Relaxed structures from a DFT study of Al on Ga's site in free-standing monolayer GaS

They can include metastable forms and reference structures, such as a clean host or a free molecule. Learned potentials proposed many of the starting structures, and made any amorphous part.

A slab (AlGa71S72, charge -1, net moment 1 μB), relaxed in r2SCAN+rVV10:
144
Lattice="21.4627 0 0 -10.7314 18.5873 0 0 0 21" pbc="T T F"
S -0.002 2.053 8.197
S 3.579 2.066 8.197
S 7.154 2.067 8.198
S 10.734 2.066 8.197
S 14.309 2.067 8.197
S 17.889 2.067 8.198
S -1.788 5.162 8.197
S 1.789 5.162 8.202
S 5.367 5.162 8.197
S 8.944 5.164 8.202
S 12.521 5.162 8.196
S 16.098 5.164 8.201
S -3.577 8.263 8.197
S 0.003 8.263 8.196
S 3.577 8.262 8.197
S 7.156 8.263 8.196
S 10.731 8.263 8.197
S 14.312 8.263 8.196
S -5.364 11.359 8.197
S -1.788 11.36 8.204
S 1.79 11.359 8.197
S 5.367 11.36 8.203
S 8.944 11.359 8.197
S 12.52 11.36 8.202
S -7.154 14.458 8.199
S -3.574 14.459 8.197
S 0 14.459 8.198
S 3.58 14.459 8.196
S 7.156 14.46 8.197
S 10.734 14.459 8.2
S -8.954 17.559 8.198
S -5.366 17.555 8.204
S -1.788 17.554 8.198
S 1.79 17.556 8.204
S 5.369 17.554 8.197
S 8.956 17.562 8.202
Ga 3.559 0 9.269
Ga 7.158 0.004 9.274
Ga 10.727 0.004 9.275
Ga 14.318 0.003 9.275
Ga 17.895 -0.001 9.266
Ga -1.777 3.093 9.263
Ga 1.78 3.083 9.267
Ga 5.364 3.097 9.271
Ga 8.945 3.093 9.274
Ga 12.521 3.099 9.271
Ga 16.1 3.092 9.274
Ga -3.57 6.199 9.273
Ga -0.004 6.199 9.272
Ga 3.582 6.198 9.273
Ga 7.15 6.2 9.274
Ga 10.739 6.2 9.274
Ga 14.305 6.201 9.274
Ga -5.364 9.295 9.271
Ga -1.785 9.288 9.274
Ga 1.79 9.294 9.271
Ga 5.367 9.289 9.274
Ga 8.944 9.295 9.271
Ga 12.523 9.289 9.274
Ga -7.148 12.396 9.275
Ga -3.581 12.397 9.275
Ga 0.008 12.396 9.276
Ga 3.573 12.397 9.275
Ga 7.162 12.399 9.275
Ga 10.727 12.398 9.275
Ga -8.942 15.502 9.265
Ga -5.364 15.485 9.274
Ga -1.788 15.49 9.272
Ga 1.792 15.484 9.275
Ga 5.368 15.491 9.271
Ga 8.947 15.498 9.267
Ga 0.011 0.006 9.358
Ga 3.573 0.011 11.701
Ga 7.16 0.004 11.707
Ga 10.728 0.004 11.709
Ga 14.318 0.004 11.707
Ga 17.88 0.012 11.701
Ga 1.796 3.089 11.7
Ga 5.369 3.1 11.71
Ga 8.945 3.093 11.708
Ga 12.521 3.099 11.711
Ga 16.096 3.095 11.707
Ga 19.667 3.101 11.704
Ga -3.571 6.202 11.706
Ga -0.003 6.2 11.706
Ga 3.583 6.199 11.706
Ga 7.151 6.201 11.707
Ga 10.739 6.2 11.707
Ga 14.305 6.202 11.707
Ga -5.364 9.295 11.711
Ga -1.785 9.288 11.708
Ga 1.79 9.295 11.711
Ga 5.367 9.289 11.708
Ga 8.944 9.294 11.711
Ga 12.523 9.288 11.708
Ga -7.146 12.394 11.707
Ga -3.58 12.398 11.709
Ga 0.008 12.396 11.708
Ga 3.574 12.398 11.708
Ga 7.163 12.397 11.707
Ga 10.728 12.392 11.708
Ga -5.364 15.485 11.707
Ga -1.788 15.49 11.712
Ga 1.792 15.484 11.709
Ga 5.368 15.491 11.71
Ga 8.95 15.479 11.701
Ga 12.519 15.483 11.706
Al 0.009 0.005 11.847
S -0.003 2.081 12.802
S 3.581 2.068 12.787
S 7.155 2.067 12.786
S 10.734 2.067 12.786
S 14.308 2.067 12.786
S 17.885 2.069 12.786
S -1.788 5.163 12.783
S 1.79 5.162 12.777
S 5.367 5.164 12.785
S 8.944 5.164 12.78
S 12.522 5.163 12.785
S 16.098 5.165 12.78
S -3.576 8.263 12.785
S 0.003 8.261 12.786
S 3.577 8.262 12.785
S 7.156 8.263 12.786
S 10.731 8.263 12.785
S 14.312 8.263 12.786
S -5.363 11.359 12.786
S -1.787 11.36 12.78
S 1.791 11.358 12.786
S 5.368 11.361 12.78
S 8.944 11.358 12.787
S 12.522 11.359 12.782
S -7.154 14.457 12.784
S -3.575 14.459 12.787
S 0.001 14.459 12.787
S 3.582 14.46 12.787
S 7.158 14.461 12.784
S 10.734 14.455 12.787
S -8.93 17.545 12.804
S -5.366 17.557 12.779
S -1.787 17.555 12.786
S 1.791 17.556 12.78
S 5.371 17.556 12.784
S 8.936 17.551 12.798

A slab (AlGa71S72, charge -1, net moment 1 μB), relaxed in r2SCAN+rVV10:
144
Lattice="21.4627 0 0 -10.7314 18.5873 0 0 0 21" pbc="T T F"
S 0.001 2.053 8.2
S 3.576 2.067 8.203
S 7.153 2.067 8.196
S 10.732 2.068 8.202
S 14.31 2.067 8.195
S 17.887 2.068 8.202
S -1.789 5.166 8.198
S 1.789 5.166 8.199
S 5.364 5.166 8.197
S 8.944 5.167 8.196
S 12.519 5.167 8.195
S 16.099 5.167 8.196
S -3.576 8.263 8.197
S 0 8.264 8.202
S 3.577 8.262 8.198
S 7.154 8.264 8.203
S 10.732 8.263 8.197
S 14.31 8.264 8.202
S -5.367 11.362 8.197
S -1.787 11.362 8.197
S 1.787 11.362 8.197
S 5.367 11.362 8.197
S 8.942 11.363 8.198
S 12.521 11.363 8.198
S -7.155 14.459 8.198
S -3.577 14.459 8.203
S 0 14.457 8.196
S 3.577 14.459 8.202
S 7.156 14.459 8.197
S 10.732 14.461 8.204
S -8.955 17.565 8.199
S -5.366 17.558 8.198
S -1.791 17.558 8.195
S 1.79 17.558 8.195
S 5.366 17.558 8.196
S 8.956 17.565 8.199
Ga 7.153 0.003 9.27
Ga 14.31 0.003 9.268
Ga -1.773 3.098 9.268
Ga 1.774 3.098 9.268
Ga 5.369 3.103 9.274
Ga 8.937 3.104 9.273
Ga 12.526 3.104 9.273
Ga 16.094 3.103 9.273
Ga -3.575 6.198 9.271
Ga 0 6.193 9.275
Ga 3.576 6.197 9.272
Ga 7.153 6.192 9.274
Ga 10.732 6.198 9.27
Ga 14.309 6.192 9.274
Ga -5.359 9.3 9.275
Ga -1.794 9.299 9.275
Ga 1.794 9.299 9.275
Ga 5.359 9.3 9.275
Ga 8.948 9.3 9.275
Ga 12.515 9.3 9.275
Ga -7.154 12.396 9.272
Ga -3.577 12.388 9.275
Ga 0 12.394 9.271
Ga 3.577 12.387 9.275
Ga 7.155 12.396 9.271
Ga 10.732 12.39 9.275
Ga -8.937 15.507 9.268
Ga -5.372 15.495 9.274
Ga -1.783 15.496 9.274
Ga 1.782 15.495 9.274
Ga 5.372 15.495 9.272
Ga 8.938 15.507 9.268
Ga -7.165 18.579 9.268
Ga 0 18.582 9.273
Ga 7.165 18.579 9.267
Ga 0.001 0.003 9.354
Ga 3.581 0.002 11.703
Ga 7.155 0.003 11.71
Ga 14.308 0.003 11.708
Ga 17.882 0.002 11.701
Ga -1.789 3.106 11.701
Ga 1.79 3.106 11.702
Ga 5.373 3.105 11.707
Ga 8.938 3.104 11.706
Ga 12.526 3.104 11.706
Ga 16.089 3.105 11.706
Ga -3.576 6.199 11.71
Ga 0 6.193 11.707
Ga 3.577 6.199 11.711
Ga 7.154 6.192 11.708
Ga 10.732 6.198 11.71
Ga 14.309 6.192 11.707
Ga -5.359 9.3 11.708
Ga -1.793 9.3 11.708
Ga 1.794 9.3 11.709
Ga 5.359 9.3 11.708
Ga 8.948 9.299 11.708
Ga 12.515 9.299 11.708
Ga -7.153 12.394 11.711
Ga -3.577 12.388 11.708
Ga 0 12.394 11.711
Ga 3.577 12.388 11.708
Ga 7.154 12.394 11.71
Ga 10.731 12.385 11.708
Ga -8.939 15.489 11.703
Ga -5.371 15.495 11.707
Ga -1.782 15.496 11.707
Ga 1.783 15.495 11.706
Ga 5.372 15.495 11.705
Ga 8.939 15.488 11.702
Ga 0 18.582 11.706
Al 0 0.003 11.853
S 0 2.079 12.804
S 3.578 2.069 12.782
S 7.155 2.067 12.785
S 10.732 2.068 12.778
S 14.308 2.066 12.785
S 17.884 2.069 12.781
S -1.79 5.166 12.785
S 1.79 5.166 12.785
S 5.365 5.167 12.787
S 8.944 5.167 12.785
S 12.519 5.166 12.785
S 16.099 5.167 12.785
S -3.576 8.262 12.786
S 0 8.264 12.782
S 3.577 8.262 12.787
S 7.154 8.264 12.78
S 10.732 8.262 12.785
S 14.309 8.263 12.78
S -5.367 11.362 12.787
S -1.787 11.363 12.787
S 1.788 11.363 12.787
S 5.367 11.363 12.787
S 8.941 11.362 12.787
S 12.522 11.362 12.787
S -7.155 14.458 12.785
S -3.577 14.46 12.78
S 0 14.458 12.785
S 3.578 14.46 12.779
S 7.155 14.459 12.784
S 10.731 14.458 12.782
S -8.934 17.552 12.805
S -5.365 17.559 12.784
S -1.79 17.558 12.785
S 1.791 17.558 12.784
S 5.366 17.56 12.783
S 8.934 17.552 12.804

A slab (AlGa71S72, charge -2), relaxed in r2SCAN+rVV10:
144
Lattice="21.4627 0 0 -10.7314 18.5873 0 0 0 21" pbc="T T F"
S 1.79 5.269 8.072
S 8.927 17.543 8.109
S -0.013 2.047 8.155
S 3.582 2.055 8.177
S 7.147 2.06 8.212
S 10.727 2.064 8.182
S 14.308 2.065 8.175
S 17.892 2.066 8.2
S -1.77 5.168 8.206
S 5.348 5.162 8.209
S 8.934 5.158 8.183
S 12.519 5.16 8.178
S 16.104 5.162 8.174
S -3.572 8.264 8.17
S -0.002 8.28 8.189
S 3.583 8.277 8.191
S 7.151 8.259 8.175
S 10.731 8.258 8.176
S 14.311 8.26 8.174
S -5.363 11.362 8.177
S -1.788 11.372 8.174
S 1.79 11.37 8.178
S 5.368 11.369 8.172
S 8.944 11.358 8.174
S 12.523 11.36 8.178
S -7.152 14.465 8.206
S -3.581 14.464 8.194
S -0.001 14.465 8.183
S 3.577 14.463 8.175
S 7.158 14.457 8.179
S 10.738 14.462 8.196
S -5.368 17.554 8.182
S -1.795 17.56 8.2
S 1.787 17.559 8.183
S 5.364 17.56 8.182
S -8.959 17.571 8.253
Ga 1.769 3.208 9.24
Ga 10.723 6.189 9.25
Ga 14.318 6.189 9.246
Ga -5.354 9.292 9.246
Ga 8.934 9.291 9.247
Ga 12.521 9.294 9.246
Ga 7.155 12.4 9.248
Ga 5.373 15.496 9.246
Ga 8.946 15.544 9.236
Ga 7.204 18.564 9.239
Ga 3.534 0.038 9.338
Ga 10.727 0 9.261
Ga 14.316 0.001 9.253
Ga -1.739 3.079 9.27
Ga 5.324 3.083 9.284
Ga 8.93 3.091 9.265
Ga 12.52 3.09 9.251
Ga 16.108 3.092 9.252
Ga -3.558 6.192 9.253
Ga 0.039 6.199 9.288
Ga 3.538 6.197 9.291
Ga 7.134 6.189 9.26
Ga -1.784 9.303 9.253
Ga 1.79 9.299 9.265
Ga 5.364 9.303 9.255
Ga -7.15 12.399 9.256
Ga -3.574 12.399 9.255
Ga 0.002 12.396 9.253
Ga 3.58 12.397 9.25
Ga 10.73 12.4 9.251
Ga -8.944 15.515 9.287
Ga -5.368 15.524 9.276
Ga -1.792 15.495 9.264
Ga 1.791 15.494 9.253
Ga -3.612 18.575 9.281
Ga -0.007 0.044 9.398
Ga 1.755 2.099 11.36
Ga 10.735 -0.002 11.697
Ga 14.325 0.001 11.689
Ga -1.744 3.085 11.717
Ga 5.311 3.079 11.726
Ga 8.931 3.086 11.699
Ga 12.52 3.089 11.688
Ga 16.103 3.091 11.685
Ga 0.113 6.138 11.738
Ga 3.466 6.141 11.741
Ga -3.549 6.191 11.686
Ga 7.123 6.186 11.694
Ga 10.722 6.187 11.686
Ga 14.319 6.187 11.682
Ga -5.351 9.286 11.682
Ga -1.773 9.294 11.686
Ga 1.792 9.288 11.704
Ga 5.357 9.299 11.688
Ga 8.931 9.286 11.683
Ga 12.521 9.288 11.682
Ga -7.143 12.384 11.691
Ga -3.566 12.389 11.689
Ga 0.006 12.393 11.691
Ga 3.582 12.396 11.688
Ga 7.156 12.399 11.683
Ga 10.726 12.383 11.685
Ga -5.354 15.507 11.718
Ga -1.785 15.491 11.701
Ga 1.797 15.492 11.69
Ga 5.377 15.496 11.683
Ga 8.957 15.525 11.68
Ga 12.522 15.465 11.723
Ga -3.607 18.569 11.725
Ga 7.211 18.58 11.686
Ga 3.534 0.007 11.758
Al 0.091 0.06 11.869
S 7.163 14.46 12.749
S 7.162 2.061 12.771
S 10.737 2.065 12.769
S 14.306 2.066 12.764
S 17.869 2.061 12.751
S -1.781 5.177 12.751
S 5.354 5.17 12.76
S 8.938 5.163 12.762
S 12.521 5.162 12.754
S 16.103 5.163 12.755
S -3.572 8.263 12.758
S -0.009 8.282 12.754
S 3.593 8.285 12.756
S 7.152 8.262 12.761
S 10.73 8.257 12.753
S 14.312 8.256 12.752
S -5.356 11.346 12.761
S 8.939 11.348 12.758
S 12.521 11.348 12.758
S -1.783 11.364 12.763
S 1.795 11.374 12.764
S 5.374 11.373 12.761
S -7.135 14.424 12.778
S -3.561 14.439 12.772
S 10.713 14.427 12.767
S 0.011 14.459 12.766
S 3.586 14.464 12.76
S -5.321 17.507 12.849
S 8.952 17.536 12.815
S -1.772 17.552 12.773
S 1.802 17.556 12.764
S 5.383 17.558 12.751
S 3.621 2.05 12.866
S -0.085 2.085 12.928
S 1.79 5.197 12.864
S -8.927 17.461 12.87

A slab (AlGa71S72, charge -2), relaxed in HSE06:
144
Lattice="21.5908 0 0 -10.7954 18.6982 0 0 0 21" pbc="T T F"
S 1.799 5.307 8.073
S 8.98 17.648 8.114
S -0.018 2.06 8.155
S 3.603 2.066 8.18
S 7.187 2.071 8.215
S 10.789 2.075 8.186
S 14.39 2.077 8.177
S 17.995 2.077 8.2
S -1.783 5.2 8.209
S 5.376 5.194 8.214
S 8.985 5.188 8.187
S 12.591 5.191 8.182
S 16.197 5.193 8.177
S -3.596 8.314 8.175
S -0.005 8.333 8.192
S 3.602 8.329 8.195
S 7.191 8.308 8.18
S 10.792 8.306 8.18
S 14.394 8.308 8.178
S -5.398 11.429 8.182
S -1.802 11.44 8.178
S 1.798 11.439 8.183
S 5.398 11.437 8.176
S 8.994 11.425 8.178
S 12.595 11.427 8.183
S -3.604 14.55 8.198
S 3.595 14.549 8.178
S 7.198 14.542 8.182
S 10.799 14.547 8.199
S -7.197 14.551 8.211
S -0.003 14.551 8.186
S -5.404 17.658 8.189
S -1.808 17.664 8.204
S 1.795 17.663 8.186
S 5.394 17.664 8.185
S -9.014 17.673 8.258
Ga 14.399 0 9.247
Ga 12.592 3.108 9.246
Ga 16.202 3.109 9.246
Ga 1.775 3.232 9.231
Ga -3.581 6.229 9.249
Ga 10.784 6.224 9.245
Ga 14.401 6.225 9.241
Ga -5.389 9.347 9.242
Ga 8.985 9.346 9.243
Ga 12.593 9.348 9.242
Ga -1.797 9.359 9.249
Ga -0.001 12.471 9.249
Ga 3.599 12.471 9.246
Ga 7.195 12.474 9.244
Ga 10.791 12.474 9.247
Ga 1.799 15.586 9.248
Ga 5.403 15.588 9.24
Ga 8.997 15.637 9.231
Ga 7.246 18.675 9.232
Ga 3.545 0.041 9.339
Ga 10.788 -0.001 9.256
Ga -1.755 3.097 9.263
Ga 5.354 3.101 9.28
Ga 8.98 3.107 9.261
Ga 0.037 6.24 9.285
Ga 3.557 6.237 9.289
Ga 7.173 6.225 9.257
Ga 1.798 9.356 9.262
Ga 5.393 9.359 9.252
Ga -7.195 12.473 9.252
Ga -3.598 12.473 9.25
Ga -9.001 15.605 9.285
Ga -5.402 15.616 9.272
Ga -1.806 15.587 9.259
Ga -3.638 18.684 9.277
Ga 0 0.051 9.394
Ga 1.762 2.1 11.363
Ga 14.408 0 11.707
Ga -1.758 3.098 11.733
Ga 5.342 3.095 11.746
Ga 8.982 3.103 11.719
Ga 12.593 3.107 11.707
Ga 16.196 3.107 11.703
Ga -3.571 6.226 11.705
Ga 7.162 6.221 11.715
Ga 10.783 6.222 11.706
Ga 14.403 6.223 11.702
Ga -5.385 9.34 11.702
Ga 1.8 9.346 11.726
Ga 8.982 9.34 11.703
Ga 12.594 9.342 11.702
Ga -1.786 9.351 11.706
Ga 5.386 9.356 11.708
Ga -7.188 12.457 11.711
Ga -3.59 12.463 11.709
Ga 0.004 12.468 11.711
Ga 3.601 12.471 11.708
Ga 7.196 12.473 11.702
Ga 10.787 12.455 11.705
Ga -5.387 15.596 11.738
Ga -1.798 15.582 11.721
Ga 1.805 15.584 11.709
Ga 5.407 15.588 11.701
Ga 9.008 15.615 11.699
Ga 12.593 15.554 11.744
Ga -3.629 18.678 11.745
Ga 0.002 18.695 11.716
Ga 7.254 18.689 11.702
Ga 0.111 6.182 11.76
Ga 3.484 6.184 11.764
Ga -7.239 18.695 11.78
Al 0.084 0.046 11.876
S 7.205 2.071 12.783
S 10.8 2.076 12.78
S 14.389 2.077 12.774
S 17.972 2.07 12.76
S -1.793 5.204 12.76
S 5.382 5.2 12.771
S 8.989 5.192 12.773
S 12.594 5.191 12.764
S 16.197 5.192 12.765
S -3.596 8.312 12.769
S -0.012 8.338 12.768
S 3.612 8.341 12.77
S 7.192 8.311 12.772
S 10.792 8.305 12.765
S 14.395 8.304 12.763
S -5.39 11.412 12.772
S -1.796 11.433 12.775
S 1.803 11.445 12.776
S 5.403 11.442 12.772
S 8.989 11.415 12.769
S 12.593 11.414 12.769
S -7.179 14.509 12.79
S -3.583 14.524 12.784
S 0.01 14.546 12.777
S 7.203 14.546 12.76
S 10.773 14.511 12.779
S 3.605 14.55 12.771
S 9.003 17.638 12.825
S -1.784 17.655 12.784
S 1.81 17.66 12.774
S 5.413 17.662 12.76
S -0.093 2.077 12.927
S 3.643 2.052 12.87
S 1.798 5.251 12.888
S -8.988 17.564 12.877
S -5.353 17.607 12.862

A slab (AlGa71S72, charge +2), relaxed in HSE06:
144
Lattice="21.5908 0 0 -10.7954 18.6982 0 0 0 21" pbc="T T F"
S 3.628 2.094 8.173
S 7.211 2.081 8.197
S 10.796 2.078 8.198
S 14.381 2.082 8.198
S 17.964 2.094 8.174
S 0 2.191 8.187
S -1.808 5.203 8.202
S 1.808 5.203 8.201
S 5.408 5.204 8.196
S 9.001 5.196 8.197
S 12.591 5.196 8.198
S 16.183 5.204 8.198
S -3.6 8.315 8.198
S 0 8.308 8.202
S 3.601 8.315 8.196
S 7.198 8.31 8.197
S 10.796 8.306 8.198
S 14.394 8.31 8.199
S -5.394 11.423 8.198
S -1.799 11.427 8.202
S 1.799 11.427 8.201
S 5.395 11.423 8.196
S 8.994 11.414 8.197
S 12.599 11.413 8.198
S -7.193 14.531 8.203
S -3.6 14.544 8.203
S 0 14.543 8.201
S 3.601 14.545 8.202
S 7.194 14.531 8.203
S 10.796 14.51 8.174
S -8.898 17.603 8.188
S 8.899 17.603 8.189
S -5.385 17.663 8.203
S -1.794 17.659 8.197
S 1.795 17.659 8.197
S 5.386 17.663 8.203
Ga 0 0 8.341
Ga 7.229 0.009 9.268
Ga 10.796 0.005 9.268
Ga 14.362 0.009 9.268
Ga 3.688 0.062 9.271
Ga 17.903 0.063 9.272
Ga 5.446 3.144 9.264
Ga 9.012 3.127 9.268
Ga 12.58 3.127 9.269
Ga 16.145 3.144 9.266
Ga 1.898 3.163 9.27
Ga 19.693 3.163 9.271
Ga 0 6.248 9.27
Ga 7.214 6.241 9.268
Ga 10.796 6.233 9.27
Ga 14.377 6.241 9.27
Ga 3.623 6.256 9.267
Ga 17.969 6.256 9.269
Ga 5.402 9.347 9.267
Ga 8.998 9.33 9.269
Ga 12.593 9.33 9.27
Ga 16.189 9.347 9.27
Ga -1.801 9.354 9.269
Ga 1.802 9.354 9.268
Ga 7.189 12.434 9.268
Ga 10.796 12.41 9.265
Ga 14.402 12.433 9.269
Ga -3.595 12.461 9.27
Ga 0 12.466 9.27
Ga 3.596 12.461 9.268
Ga 9.006 15.473 9.272
Ga 12.586 15.473 9.272
Ga -5.384 15.574 9.271
Ga -1.794 15.581 9.269
Ga 1.794 15.582 9.269
Ga 5.385 15.575 9.271
Ga 7.229 0.009 11.732
Ga 10.796 0.005 11.733
Ga 14.363 0.009 11.733
Ga 3.69 0.065 11.728
Ga 17.901 0.065 11.729
Ga 5.448 3.145 11.733
Ga 9.012 3.127 11.733
Ga 12.579 3.127 11.734
Ga 16.144 3.145 11.735
Ga 1.901 3.164 11.727
Ga 19.69 3.164 11.728
Ga 0.001 6.247 11.729
Ga 7.214 6.241 11.732
Ga 10.796 6.233 11.734
Ga 14.377 6.241 11.734
Ga 3.622 6.256 11.731
Ga 17.969 6.256 11.733
Ga 5.402 9.347 11.732
Ga 8.998 9.33 11.733
Ga 12.593 9.33 11.734
Ga 16.189 9.347 11.734
Ga -1.801 9.354 11.732
Ga 1.802 9.354 11.731
Ga 7.189 12.434 11.732
Ga 10.796 12.408 11.735
Ga 14.403 12.434 11.733
Ga -3.595 12.461 11.733
Ga 0 12.466 11.732
Ga 3.596 12.461 11.732
Ga 9.007 15.47 11.729
Ga 12.585 15.47 11.729
Ga -5.385 15.575 11.73
Ga -1.794 15.581 11.732
Ga 1.794 15.581 11.732
Ga 5.386 15.575 11.73
Al 0 0 12.701
S 3.63 2.096 12.826
S 7.21 2.082 12.802
S 10.795 2.078 12.804
S 14.381 2.081 12.803
S 17.962 2.096 12.827
S 0.001 2.172 12.79
S -1.808 5.202 12.797
S 1.809 5.202 12.796
S 5.408 5.204 12.802
S 9 5.196 12.805
S 12.591 5.196 12.806
S 16.184 5.204 12.804
S -3.6 8.315 12.805
S 0.001 8.307 12.798
S 3.601 8.315 12.803
S 7.197 8.31 12.803
S 10.795 8.306 12.806
S 14.394 8.31 12.805
S -5.394 11.423 12.805
S -1.798 11.427 12.801
S 1.8 11.427 12.8
S 5.395 11.423 12.803
S 8.993 11.413 12.803
S 12.598 11.414 12.804
S -7.194 14.531 12.798
S -3.601 14.545 12.799
S 0 14.543 12.8
S 3.601 14.544 12.798
S 7.195 14.531 12.797
S 10.796 14.508 12.827
S -8.913 17.612 12.791
S 8.915 17.612 12.791
S -5.385 17.664 12.797
S -1.794 17.659 12.804
S 1.795 17.659 12.804
S 5.386 17.663 12.798

A slab (AlGa71S72, charge +1, net moment 1 μB), relaxed in HSE06:
144
Lattice="21.5908 0 0 -10.7954 18.6982 0 0 0 21" pbc="T T F"
S 0.004 2.069 8.198
S 3.599 2.078 8.197
S 7.195 2.078 8.195
S 10.792 2.083 8.197
S 14.391 2.091 8.188
S 17.997 2.09 8.19
S -1.797 5.197 8.197
S 1.8 5.193 8.196
S 5.398 5.192 8.195
S 8.996 5.194 8.195
S 12.594 5.197 8.197
S 16.194 5.195 8.2
S -3.599 8.311 8.197
S -0.002 8.308 8.197
S 3.596 8.304 8.197
S 7.2 8.305 8.197
S 10.798 8.308 8.197
S 14.395 8.311 8.197
S -5.398 11.426 8.197
S -1.8 11.426 8.2
S 1.79 11.418 8.186
S 5.398 11.411 8.187
S 9.006 11.418 8.186
S 12.595 11.427 8.2
S -7.194 14.543 8.197
S -3.601 14.542 8.196
S -0.012 14.539 8.187
S 10.808 14.54 8.188
S -9.002 17.667 8.198
S -5.399 17.66 8.196
S -1.806 17.66 8.197
S 1.785 17.667 8.189
S 9.022 17.674 8.187
S 3.578 14.53 8.288
S 7.218 14.531 8.289
S 5.399 17.683 8.294
Ga 5.398 15.579 9.19
Ga 0.024 0.014 9.339
Ga 3.596 0 9.256
Ga 7.188 0.005 9.263
Ga 10.772 0.013 9.263
Ga 14.337 0.043 9.266
Ga 18.061 0.037 9.257
Ga -1.778 3.123 9.255
Ga 1.798 3.114 9.256
Ga 5.396 3.116 9.263
Ga 8.988 3.12 9.263
Ga 12.585 3.128 9.263
Ga 16.194 3.125 9.263
Ga -3.596 6.236 9.264
Ga 0.004 6.231 9.263
Ga 3.599 6.223 9.263
Ga 7.196 6.224 9.263
Ga 10.792 6.231 9.263
Ga 14.393 6.237 9.264
Ga -5.397 9.35 9.265
Ga -1.801 9.346 9.265
Ga 1.794 9.335 9.263
Ga 5.398 9.324 9.262
Ga 9.002 9.336 9.262
Ga 12.597 9.346 9.264
Ga 3.59 12.394 9.267
Ga 7.207 12.395 9.266
Ga -7.193 12.466 9.264
Ga -3.603 12.465 9.264
Ga -0.006 12.461 9.264
Ga 10.802 12.463 9.262
Ga -8.981 15.595 9.255
Ga -5.398 15.585 9.262
Ga -1.814 15.584 9.263
Ga 1.734 15.608 9.267
Ga 9.062 15.619 9.258
Ga 3.608 0.011 11.719
Ga 7.189 0.005 11.725
Ga 10.772 0.013 11.727
Ga 14.337 0.044 11.722
Ga 18.049 0.049 11.715
Ga -1.794 3.128 11.72
Ga 1.814 3.119 11.719
Ga 5.401 3.118 11.725
Ga 8.988 3.12 11.726
Ga 12.584 3.129 11.727
Ga 16.19 3.128 11.726
Ga -3.597 6.237 11.726
Ga 0.004 6.23 11.725
Ga 3.6 6.224 11.725
Ga 7.196 6.224 11.726
Ga 10.792 6.231 11.726
Ga 14.392 6.238 11.726
Ga -5.397 9.35 11.727
Ga -1.801 9.346 11.726
Ga 1.794 9.335 11.727
Ga 5.398 9.324 11.727
Ga 9.001 9.335 11.727
Ga 12.597 9.346 11.726
Ga 3.59 12.394 11.722
Ga 7.207 12.394 11.721
Ga -7.193 12.465 11.725
Ga -3.603 12.465 11.726
Ga -0.006 12.461 11.727
Ga 10.802 12.458 11.725
Ga -8.985 15.579 11.72
Ga -5.398 15.586 11.724
Ga -1.814 15.584 11.727
Ga 1.735 15.608 11.722
Ga 9.067 15.604 11.714
Ga 5.399 15.58 11.793
Al 0.021 0.012 11.857
S 3.58 14.532 12.7
S 7.221 14.533 12.698
S 5.402 17.683 12.693
S 0.004 2.088 12.807
S 3.602 2.079 12.794
S 7.196 2.078 12.795
S 10.791 2.083 12.793
S 14.39 2.09 12.802
S 17.994 2.091 12.801
S -1.797 5.194 12.792
S 1.8 5.19 12.792
S 5.398 5.193 12.795
S 8.996 5.194 12.794
S 12.593 5.197 12.793
S 16.193 5.195 12.791
S -3.598 8.31 12.795
S -0.001 8.307 12.794
S 3.596 8.304 12.793
S 7.2 8.305 12.793
S 10.797 8.308 12.793
S 14.395 8.311 12.794
S -5.398 11.427 12.795
S -1.799 11.427 12.791
S 1.791 11.418 12.804
S 5.399 11.411 12.803
S 9.005 11.417 12.804
S 12.595 11.426 12.791
S -7.196 14.544 12.791
S -3.603 14.544 12.793
S -0.012 14.54 12.803
S 10.808 14.538 12.803
S -8.985 17.656 12.806
S -5.401 17.662 12.792
S -1.806 17.66 12.793
S 1.786 17.667 12.8
S 9.006 17.664 12.814
